Relaxed structures: Pbam Y4C5(110) on Fd-3m Lu2Ti2O7(100)

2 cells of Y4C5(110) on 2 of Lu2Ti2O7(100), with [001] along [011]; the film is strained by +3.1% and −4.0% in the plane and +0.2% along its normal. The learned potential PET-MAD placed the film on the substrate, for up to three pairs of terminations. DFT then relaxed up to 6 Å on each side of the interface, with the rest of the substrate held and the rest of the film rigid, and the same atoms of each slab alone.

The strained slab of Pbam Y4C5(110) alone (40 C and 32 Y atoms), relaxed in r2SCAN+rVV10:
72
Lattice="7.0265 0 0 0 14.0531 0 0 0 24" pbc="T T F"
C 3.383 13.055 6.827
C 6.896 13.055 6.827
C 3.383 11.79 6.871
C 6.896 11.79 6.871
Y 1.627 6.292 7.413
Y 5.14 6.292 7.413
Y 3.384 1.435 7.513
Y 6.897 1.435 7.513
C 3.384 3.9 7.853
C 6.897 3.9 7.853
Y 3.382 9.442 7.925
Y 6.896 9.442 7.926
C 3.384 5.07 8.485
C 6.897 5.07 8.485
Y 1.627 12.651 8.605
Y 5.14 12.651 8.605
C 1.626 8.038 8.988
C 5.139 8.038 8.988
C 1.627 1.014 9.066
C 5.14 1.014 9.066
Y 1.628 3.513 9.631
Y 5.141 3.513 9.631
C 3.382 11.066 9.673
C 6.896 11.066 9.673
Y 3.383 6.811 10.262
Y 6.896 6.811 10.262
C 3.383 12.118 10.503
C 6.896 12.119 10.503
Y 3.384 0.693 10.799
Y 6.897 0.693 10.799
Y 1.625 9.816 10.82
Y 5.138 9.816 10.82
C 3.385 3.092 11.298
C 6.898 3.092 11.298
C 3.385 4.388 11.604
C 6.898 4.388 11.604
C 3.381 8.354 12.349
C 6.894 8.354 12.349
C 3.381 9.653 12.673
C 6.894 9.653 12.673
Y 1.629 2.941 13.13
Y 5.142 2.941 13.13
Y 3.381 12.036 13.176
Y 6.894 12.036 13.176
C 3.379 0.648 13.477
C 6.892 0.648 13.477
Y 3.384 5.927 13.721
Y 6.897 5.927 13.721
C 3.385 1.68 14.324
C 6.898 1.68 14.324
Y 1.625 9.206 14.333
Y 5.138 9.206 14.333
C 1.621 11.688 14.9
C 5.134 11.688 14.9
C 1.624 4.697 14.991
C 5.138 4.697 14.991
Y 1.626 0.096 15.373
Y 5.14 0.096 15.373
C 3.387 7.649 15.437
C 6.9 7.649 15.437
Y 3.385 3.322 16.07
Y 6.898 3.322 16.07
C 3.377 8.804 16.114
C 6.891 8.804 16.114
Y 3.377 11.28 16.463
Y 6.89 11.28 16.463
Y 1.628 6.508 16.593
Y 5.141 6.508 16.593
C 3.384 0.965 17.057
C 6.897 0.965 17.057
C 3.383 13.752 17.11
C 6.897 13.752 17.11

The interface (40 C, 32 Lu, 112 O, 32 Ti and 32 Y atoms), relaxed in r2SCAN+rVV10:
248
Lattice="7.0265 0 0 0 14.0531 0 0 0 46.08" pbc="T T F"
O 5.327 2.233 6.599
O 5.327 9.259 6.599
Ti 5.226 3.565 7.786
Ti 5.226 10.592 7.786
Lu 5.542 0.495 7.91
Lu 5.542 7.521 7.91
O 6.203 5.16 8.217
O 6.203 12.186 8.217
O 3.625 4.047 8.458
O 3.625 11.074 8.458
O 3.726 0.233 8.834
O 3.726 7.26 8.834
O 1.24 2.646 8.891
O 1.24 9.673 8.891
O 5.452 2.341 9.114
O 5.452 9.367 9.114
O 0.018 0.213 9.399
O 0.018 7.239 9.399
Lu 3.162 2.167 9.682
Lu 3.162 9.193 9.682
Ti 6.925 5.449 10.008
Ti 6.925 12.476 10.008
Ti 0.147 2.038 10.138
Lu 3.471 5.583 10.131
Ti 0.147 9.065 10.138
Lu 3.471 12.61 10.131
O 5.481 5.717 11.04
O 1.487 5.775 10.995
O 5.481 12.743 11.04
O 1.487 12.802 10.995
O 7.019 3.738 11.064
O 7.019 10.765 11.064
O 1.588 1.591 11.288
O 3.498 3.651 11.271
O 1.588 8.618 11.288
O 3.498 10.678 11.271
O 5.718 1.524 11.464
O 5.718 8.551 11.464
O 3.51 6.974 11.946
O 3.51 14 11.946
Ti 5.303 0.12 12.548
Lu 5.262 3.48 12.527
Ti 5.303 7.146 12.548
Lu 5.262 10.507 12.527
Ti 1.77 0.03 12.55
Lu 1.813 3.494 12.614
Ti 1.77 7.057 12.55
Lu 1.813 10.521 12.614
O 0 0 13.391
O 0 7.027 13.391
O 2.046 1.467 13.8
O 4.981 1.467 13.8
O 0 3.513 13.8
O 2.046 5.559 13.8
O 4.981 5.559 13.8
O 2.046 8.494 13.8
O 4.981 8.494 13.8
O 0 10.54 13.8
O 2.046 12.586 13.8
O 4.981 12.586 13.8
O 3.513 3.513 14.209
O 3.513 10.54 14.209
Lu 0 1.757 15.042
Ti 3.513 1.757 15.042
Lu 0 5.27 15.042
Ti 3.513 5.27 15.042
Lu 0 8.783 15.042
Ti 3.513 8.783 15.042
Lu 0 12.296 15.042
Ti 3.513 12.296 15.042
O 3.513 0 15.875
O 3.513 7.027 15.875
O 0 0 16.284
O 2.046 2.046 16.284
O 4.981 2.046 16.284
O 2.046 4.981 16.284
O 4.981 4.981 16.284
O 0 7.027 16.284
O 2.046 9.072 16.284
O 4.981 9.072 16.284
O 2.046 12.007 16.284
O 4.981 12.007 16.284
O 0 3.513 16.693
O 0 10.54 16.693
Lu 1.757 0 17.526
Lu 5.27 0 17.526
Ti 1.757 3.513 17.526
Ti 5.27 3.513 17.526
Lu 1.757 7.027 17.526
Lu 5.27 7.027 17.526
Ti 1.757 10.54 17.526
Ti 5.27 10.54 17.526
O 3.513 3.513 18.359
O 3.513 10.54 18.359
O 3.513 0 18.768
O 1.467 2.046 18.768
O 5.559 2.046 18.768
O 1.467 4.981 18.768
O 5.559 4.981 18.768
O 3.513 7.027 18.768
O 1.467 9.072 18.768
O 5.559 9.072 18.768
O 1.467 12.007 18.768
O 5.559 12.007 18.768
O 0 0 19.178
O 0 7.027 19.178
Ti 0 1.757 20.011
Lu 3.513 1.757 20.011
Ti 0 5.27 20.011
Lu 3.513 5.27 20.011
Ti 0 8.783 20.011
Lu 3.513 8.783 20.011
Ti 0 12.296 20.011
Lu 3.513 12.296 20.011
O 0 3.513 20.843
O 0 10.54 20.843
O 1.467 1.467 21.253
O 5.559 1.467 21.253
O 3.513 3.513 21.253
O 1.467 5.559 21.253
O 5.559 5.559 21.253
O 1.467 8.494 21.253
O 5.559 8.494 21.253
O 3.513 10.54 21.253
O 1.467 12.586 21.253
O 5.559 12.586 21.253
O 3.513 0 21.662
O 3.513 7.027 21.662
Ti 5.268 7.037 22.447
Lu 5.323 3.527 22.481
Ti 1.787 6.924 22.495
Lu 5.294 10.613 22.475
Lu 1.77 10.681 22.516
Ti 1.758 13.961 22.461
Ti 5.231 14.013 22.506
Lu 1.782 3.586 22.555
O 7.019 0.018 23.227
O 7.023 7.013 23.22
O 2.225 12.643 23.597
O 2.011 1.488 23.723
O 5.031 5.538 23.703
O 0.006 10.634 23.695
O 0.022 3.475 23.812
O 2.021 5.548 23.759
O 1.99 8.512 23.751
O 4.989 12.591 23.797
O 5.09 8.535 23.855
O 5.019 1.454 23.957
O 3.529 10.51 24.034
O 3.482 3.502 24.191
Lu 0.072 1.485 24.761
Lu 0.03 8.726 24.778
Ti 3.44 8.739 24.804
Ti 3.372 1.696 24.881
Lu 7.004 5.446 24.862
Ti 3.525 12.165 25.082
Ti 3.857 5.181 25.162
Lu 6.632 12.128 25.271
O 3.653 7.035 25.621
O 3.38 0.045 25.776
O 0.401 7.12 26.029
O 1.815 11.91 25.994
O 5.26 4.664 26.083
O 0.083 14.017 26.218
O 1.925 2.131 26.325
O 4.739 11.818 26.316
O 2.488 9.195 26.35
O 6.889 10.221 26.358
O 2.159 5.064 26.48
Lu 2.106 7.237 27.237
Lu 1.862 13.689 27.213
Ti 1.388 10.347 27.299
Ti 2.038 3.568 27.464
O 1.898 11.829 28.419
O 0.576 3.408 28.61
O 3.5 3.358 28.596
C 0.684 8.879 28.784
C 3.846 7.598 29.101
C 3.786 8.882 29.083
C 0.446 7.642 29.158
Y 5.579 2.351 29.599
Y 3.751 11.432 29.705
Y 0.326 11.567 29.932
Y 2.047 2.192 29.989
C 3.791 13.99 30.105
Y 0.343 5.337 30.243
Y 3.796 5.268 30.241
C 0.33 14.04 30.176
Y 5.646 8.546 30.75
C 3.908 1.012 30.876
C 0.194 1.069 30.942
Y 2.113 8.579 30.946
C 5.575 3.994 31.326
C 5.56 10.956 31.399
C 2.075 3.989 31.52
C 2.076 11.005 31.453
C 0.319 7.024 31.989
C 3.865 6.991 31.971
Y 2.077 13.519 32.046
Y 5.567 13.485 31.975
Y 3.868 2.742 32.645
Y 0.264 2.762 32.658
C 0.313 8.082 32.806
C 3.887 8.073 32.754
Y 5.596 5.77 33.138
Y 3.84 10.645 33.074
Y 0.296 10.654 33.115
Y 2.084 5.768 33.162
C 3.84 13.042 33.635
C 0.301 13.051 33.636
C 0.309 0.283 33.998
C 3.839 0.261 34.045
C 0.321 4.287 34.704
C 3.834 4.287 34.704
C 0.321 5.586 35.029
C 3.834 5.586 35.029
Y 0.321 7.969 35.531
Y 3.834 7.969 35.531
Y 2.082 12.927 35.485
Y 5.595 12.927 35.485
C 0.319 10.634 35.833
C 3.832 10.634 35.833
Y 0.324 1.86 36.077
Y 3.837 1.86 36.077
Y 2.078 5.139 36.688
Y 5.591 5.139 36.688
C 0.325 11.666 36.679
C 3.838 11.666 36.679
C 2.078 0.63 37.346
C 5.591 0.63 37.346
C 2.074 7.621 37.255
C 5.587 7.621 37.255
Y 2.079 10.082 37.728
Y 5.593 10.082 37.728
C 0.327 3.582 37.792
C 3.84 3.582 37.792
Y 0.325 13.308 38.426
Y 3.838 13.308 38.426
C 0.317 4.737 38.47
C 3.83 4.737 38.47
Y 0.317 7.213 38.819
Y 3.83 7.213 38.819
Y 2.081 2.441 38.949
Y 5.595 2.441 38.949
C 0.323 10.951 39.412
C 3.837 10.951 39.412
C 0.323 9.685 39.466
C 3.836 9.685 39.466
